Relaxed structures: P63/mmc GaSe(0001) on R-3 MgTiO3(0001)

7 cells of GaSe(0001) on 4 of MgTiO3(0001), with [1-540] along [1-210]; the film is strained by +1.5% and +1.5% in the plane and −0.6% along its normal. The learned potential PET-MAD placed the film on the substrate, for up to three pairs of terminations. DFT then relaxed up to 6 Å on each side of the interface, with the rest of the substrate held and the rest of the film rigid, and the same atoms of each slab alone.

The interface (42 Ga, 32 Mg, 96 O, 42 Se and 32 Ti atoms), relaxed in r2SCAN+rVV10:
244
Lattice="10.0892 0 0 -5.0446 8.7375 0 0 0 53.76" pbc="T T F"
Mg 2.519 4.367 6.796
Mg 7.564 4.367 6.796
Mg -0.003 8.736 6.796
Mg 5.042 8.736 6.796
O 1.862 0.048 7.125
O 6.906 0.048 7.125
O 4.069 1.589 7.124
O 9.113 1.589 7.124
O 1.63 2.729 7.127
O 6.675 2.729 7.127
O -0.661 4.417 7.125
O 4.384 4.417 7.125
O 1.546 5.957 7.124
O 6.591 5.957 7.124
O -0.892 7.098 7.127
O 4.152 7.098 7.127
Ti -0.003 2.912 7.949
Ti 5.041 2.912 7.949
Ti -2.526 7.28 7.949
Ti 2.519 7.28 7.949
Ti 2.519 1.456 8.458
Ti 7.564 1.456 8.458
Ti -0.003 5.825 8.458
Ti 5.042 5.825 8.458
O 0.847 1.59 9.323
O 5.892 1.59 9.323
O -1.569 2.838 9.322
O 3.476 2.838 9.322
O 0.72 4.308 9.322
O 5.764 4.308 9.322
O -1.675 5.959 9.323
O 3.37 5.959 9.323
O -4.091 7.207 9.322
O 0.954 7.207 9.322
O -1.803 8.677 9.322
O 3.242 8.677 9.322
Mg 0 0.001 10.274
Mg 5.044 0.001 10.274
Mg -2.523 4.369 10.274
Mg 2.522 4.369 10.274
Mg 0 2.913 10.816
Mg 5.044 2.913 10.816
Mg -2.523 7.282 10.816
Mg 2.522 7.282 10.816
O 1.538 0.084 11.739
O 6.583 0.084 11.739
O 4.203 1.29 11.739
O 9.247 1.29 11.739
O 1.826 2.995 11.739
O 6.87 2.995 11.739
O -0.984 4.453 11.739
O 4.061 4.453 11.739
O 1.681 5.659 11.739
O 6.725 5.659 11.739
O -0.697 7.363 11.739
O 4.348 7.363 11.739
Ti 2.522 1.456 12.541
Ti 7.567 1.456 12.541
Ti 0 5.825 12.541
Ti 5.045 5.825 12.541
Ti 0 0 13.155
Ti 5.045 0 13.155
Ti -2.522 4.369 13.155
Ti 2.522 4.369 13.155
O 3.364 0.166 13.957
O 8.409 0.166 13.957
O 0.984 1.372 13.957
O 6.029 1.372 13.957
O 3.219 2.83 13.957
O 8.264 2.83 13.957
O 0.842 4.535 13.957
O 5.886 4.535 13.957
O -1.538 5.741 13.957
O 3.506 5.741 13.957
O 0.697 7.199 13.957
O 5.741 7.199 13.957
Mg 0 2.913 14.853
Mg 5.045 2.913 14.853
Mg -2.522 7.281 14.853
Mg 2.522 7.281 14.853
Mg 2.522 1.456 15.445
Mg 7.567 1.456 15.445
Mg 0 5.825 15.445
Mg 5.045 5.825 15.445
O -0.697 1.538 16.341
O 4.348 1.538 16.341
O 1.538 2.996 16.341
O 6.583 2.996 16.341
O -0.842 4.203 16.341
O 4.203 4.203 16.341
O -3.219 5.907 16.341
O 1.826 5.907 16.341
O -0.984 7.365 16.341
O 4.061 7.365 16.341
O -3.364 8.572 16.341
O 1.681 8.572 16.341
Ti 0 0 17.143
Ti 5.045 0 17.143
Ti -2.522 4.369 17.143
Ti 2.522 4.369 17.143
Ti 0 2.913 17.757
Ti 5.045 2.913 17.757
Ti -2.522 7.281 17.757
Ti 2.522 7.281 17.757
O 0.697 1.374 18.559
O 5.741 1.374 18.559
O -1.68 3.078 18.559
O 3.364 3.078 18.559
O 0.984 4.285 18.559
O 6.029 4.285 18.559
O -1.826 5.743 18.559
O 3.219 5.743 18.559
O -4.203 7.447 18.559
O 0.842 7.447 18.559
O -1.538 8.654 18.559
O 3.506 8.654 18.559
Mg 7.567 1.457 19.446
Mg 2.535 1.451 19.496
Mg -0.011 5.818 19.496
Mg 5.043 5.839 19.497
Mg 2.523 4.37 19.932
Mg 0.005 0.001 20.045
Mg -2.524 4.376 20.045
Mg -0.002 8.736 20.045
O 6.87 0.051 20.941
O 9.138 1.559 20.945
O 6.699 2.768 20.942
O 1.829 0.078 20.978
O 4.089 1.536 20.977
O -0.717 4.434 20.982
O 6.59 5.92 20.978
O -0.853 7.119 20.976
O 4.196 7.145 20.978
O 1.728 2.877 21.077
O 4.216 4.432 21.073
O 1.624 5.807 21.074
Ti -0.024 2.924 21.887
Ti 5.053 2.892 21.881
Ti -2.522 7.285 21.863
Ti 2.541 7.302 21.881
Ti 7.569 1.459 22.276
Ti 2.531 1.439 22.388
Ti -0.024 5.834 22.388
Ti 5.061 5.847 22.389
Mg 2.522 4.372 22.661
O 5.953 1.651 23.142
O 3.165 8.701 23.145
O 0.871 1.59 23.166
O -1.549 2.761 23.151
O 3.5 2.774 23.191
O 0.649 4.331 23.195
O 5.765 4.332 23.16
O -1.662 5.988 23.198
O 3.419 6.016 23.19
O -4.08 7.192 23.198
O 0.936 7.203 23.155
O -1.824 8.681 23.195
Mg 10.04 0.003 23.635
Mg 5.065 0.052 23.632
Mg -2.49 4.334 23.636
Se 1.82 2.428 26.216
Se 4.702 4.91 26.226
Se 1.111 6.163 26.23
Se 5.399 1.12 26.317
Se -1.81 3.711 26.33
Se -2.5 7.411 26.263
Se 4.042 8.659 26.331
Ga 1.178 0.373 27.429
Ga 7.582 1.585 27.384
Ga 3.944 2.863 27.375
Ga 0.431 4.1 27.379
Ga 6.807 5.38 27.431
Ga 3.26 6.53 27.382
Ga -0.349 7.756 27.435
Ga 1.112 0.344 29.849
Ga 7.588 1.586 29.834
Ga 3.986 2.834 29.82
Ga 0.381 4.082 29.823
Ga 6.86 5.336 29.849
Ga 3.265 6.58 29.824
Ga -0.339 7.819 29.852
Se 5.427 1.17 30.968
Se 1.823 2.418 30.968
Se -1.78 3.666 30.968
Se 4.706 4.915 30.968
Se 1.103 6.163 30.968
Se -2.501 7.411 30.968
Se 3.985 8.659 30.968
Se 1.103 0.339 34.222
Se 7.589 1.587 34.222
Se 3.985 2.836 34.222
Se 0.382 4.084 34.222
Se 6.868 5.332 34.222
Se 3.265 6.58 34.222
Se -0.338 7.828 34.222
Ga 5.426 1.172 35.36
Ga 1.823 2.42 35.36
Ga -1.78 3.668 35.36
Ga 4.706 4.916 35.36
Ga 1.102 6.165 35.36
Ga -2.501 7.413 35.36
Ga 3.985 8.661 35.36
Ga 5.427 1.169 37.796
Ga 1.824 2.417 37.796
Ga -1.779 3.665 37.796
Ga 4.707 4.914 37.796
Ga 1.103 6.162 37.796
Ga -2.5 7.41 37.796
Ga 3.986 8.658 37.796
Se 1.104 0.336 38.932
Se 7.59 1.584 38.932
Se 3.987 2.832 38.932
Se 0.383 4.081 38.932
Se 6.869 5.329 38.932
Se 3.266 6.577 38.932
Se -0.337 7.825 38.932
Se 5.426 1.168 42.187
Se 1.823 2.416 42.187
Se -1.781 3.664 42.187
Se 4.705 4.913 42.187
Se 1.102 6.161 42.187
Se -2.501 7.409 42.187
Se 3.985 8.657 42.187
Ga 1.103 0.336 43.323
Ga 7.589 1.584 43.323
Ga 3.986 2.832 43.323
Ga 0.382 4.081 43.323
Ga 6.868 5.329 43.323
Ga 3.265 6.577 43.323
Ga -0.338 7.825 43.323
Ga 1.101 0.337 45.767
Ga 7.587 1.585 45.767
Ga 3.984 2.833 45.767
Ga 0.38 4.082 45.767
Ga 6.866 5.33 45.767
Ga 3.263 6.578 45.767
Ga -0.34 7.826 45.767
Se 5.426 1.168 46.906
Se 1.823 2.416 46.906
Se -1.781 3.664 46.906
Se 4.705 4.913 46.906
Se 1.102 6.161 46.906
Se -2.501 7.409 46.906
Se 3.985 8.657 46.906

The strained slab of P63/mmc GaSe(0001) alone (42 Ga and 42 Se atoms), relaxed in r2SCAN+rVV10:
84
Lattice="10.0892 0 0 -5.0446 8.7375 0 0 0 34.56" pbc="T T F"
Se 5.436 1.203 6.956
Se 1.831 2.453 6.955
Se -1.772 3.701 6.953
Se 4.713 4.948 6.953
Se 1.109 6.197 6.953
Se -2.493 7.444 6.953
Se 3.995 8.694 6.954
Ga 1.111 0.371 8.092
Ga 7.597 1.62 8.092
Ga 3.992 2.867 8.092
Ga 0.388 4.116 8.092
Ga 6.873 5.364 8.091
Ga 3.271 6.613 8.091
Ga -0.333 7.861 8.092
Ga 1.111 0.375 10.535
Ga 7.597 1.623 10.535
Ga 3.994 2.871 10.535
Ga 0.39 4.12 10.534
Ga 6.875 5.368 10.534
Ga 3.273 6.617 10.534
Ga -0.331 7.865 10.534
Se 5.435 1.208 11.669
Se 1.831 2.456 11.669
Se -1.772 3.704 11.669
Se 4.714 4.952 11.669
Se 1.111 6.2 11.669
Se -2.492 7.449 11.669
Se 3.994 8.697 11.669
Se 1.111 0.377 14.923
Se 7.597 1.625 14.923
Se 3.994 2.873 14.923
Se 0.39 4.122 14.923
Se 6.876 5.37 14.923
Se 3.273 6.618 14.923
Se -0.33 7.866 14.923
Ga 5.434 1.209 16.061
Ga 1.831 2.458 16.061
Ga -1.772 3.706 16.061
Ga 4.714 4.954 16.061
Ga 1.111 6.202 16.061
Ga -2.493 7.451 16.061
Ga 3.993 8.699 16.061
Ga 5.435 1.207 18.497
Ga 1.832 2.455 18.497
Ga -1.771 3.703 18.497
Ga 4.715 4.951 18.497
Ga 1.111 6.2 18.497
Ga -2.492 7.448 18.497
Ga 3.994 8.696 18.497
Se 1.112 0.374 19.633
Se 7.598 1.622 19.633
Se 3.995 2.87 19.633
Se 0.392 4.118 19.633
Se 6.877 5.367 19.633
Se 3.274 6.615 19.633
Se -0.329 7.863 19.633
Se 5.434 1.206 22.888
Se 1.831 2.454 22.888
Se -1.773 3.702 22.888
Se 4.713 4.95 22.888
Se 1.11 6.199 22.888
Se -2.493 7.447 22.888
Se 3.993 8.695 22.888
Ga 1.111 0.374 24.024
Ga 7.597 1.622 24.024
Ga 3.994 2.87 24.024
Ga 0.39 4.118 24.024
Ga 6.876 5.367 24.024
Ga 3.273 6.615 24.024
Ga -0.33 7.863 24.024
Ga 1.109 0.375 26.468
Ga 7.595 1.623 26.468
Ga 3.992 2.871 26.468
Ga 0.389 4.119 26.468
Ga 6.875 5.367 26.468
Ga 3.271 6.616 26.468
Ga -0.332 7.864 26.468
Se 5.434 1.206 27.607
Se 1.831 2.454 27.607
Se -1.772 3.702 27.607
Se 4.713 4.95 27.607
Se 1.11 6.199 27.607
Se -2.493 7.447 27.607
Se 3.993 8.695 27.607
